Relaxed point defects in Na7Nb4Bi3O21 (R3)

Each is one defect in a periodic cell, named by the atoms that it adds and removes. Nearby atoms may have rearranged, and its site needn't be the most stable one. Unless it was free, the lattice is the bulk crystal's, which may come from another functional.

One interstitial Cu atom (Bi6CuNa14Nb8O42, net moment 1 μB), relaxed in r2SCAN with the lattice free:
71
Lattice="7.2467 4.2163 5.2279 -7.2879 4.1663 5.3249 -0.0641 -8.3916 5.2827" pbc="T T T"
O -1.433 0.793 1.495
O 0.204 -1.681 1.571
O 1.539 0.895 1.612
Nb 0.013 -0.042 2.394
Nb 2.978 0.528 2.997
O 0.495 -3.803 3.746
O -3.53 1.45 3.71
O -1.024 -1.201 3.777
O -0.594 1.535 3.775
O 3.067 2.268 3.764
O 1.571 -0.271 3.901
Na 1.027 3.008 4.763
Na 2.06 -2.509 4.873
Na -3.127 -0.609 4.85
Na 0.947 -5.515 5.657
Na -0.1 -0.011 5.66
Na -5.181 1.791 5.68
Na 4.15 3.643 5.673
O -1.055 -4.948 6.687
O 2.429 -4.148 6.713
O -2.672 -2.11 6.676
O 0.54 -2.047 6.682
O 3.11 -1.495 6.733
O -4.685 -0.276 6.739
O -2.111 0.573 6.737
O 1.134 1.685 6.708
O 2.093 4.131 6.724
O 4.874 1.693 6.774
O -3.852 3.246 6.88
O -0.817 3.745 6.882
Bi -1.042 -3.056 7.527
Bi 3.075 0.585 7.538
Bi 4.083 -4.84 7.619
Bi -6.28 -1.172 7.706
Bi -2.181 2.382 7.726
Cu -1.07 5.412 7.861
Nb -2.081 -6.055 8.131
Nb 2.085 -2.396 8.105
Nb -3.152 -0.651 8.124
Nb 0.99 2.955 8.074
Nb 6.126 1.284 8.193
O 0.632 4.909 8.793
O -2.177 -4.325 8.949
O 0.547 -3.4 8.896
O 3.583 -3.312 9.022
O -4.595 -1.578 9.023
O -1.637 -1.455 8.959
O -0.518 2.119 9.023
O 1.981 -0.844 9.112
O 4.789 0.401 9.133
O -3.205 1.024 9.071
O 2.366 2.34 9.113
O -2.75 3.916 9.174
Na 5.1 -1.76 10.058
Na -0.052 0.008 10.074
Na -4.139 -3.68 10.2
Na -0.984 5.393 10.455
Na -1.023 -2.965 10.558
Na 3.037 0.608 10.896
Na -2.119 2.336 10.984
O 0.389 -1.493 11.906
O 3.616 -1.486 11.913
O 0.982 1.169 12.008
O -1.614 0.344 12.077
O -0.702 3.868 12.088
O -2.835 -2.592 12.197
Bi 2.021 -2.376 12.83
Nb -0.039 0.036 13.364
O -1.415 -1.237 14.157
O 1.468 -0.792 14.229
O -0.128 1.644 14.341
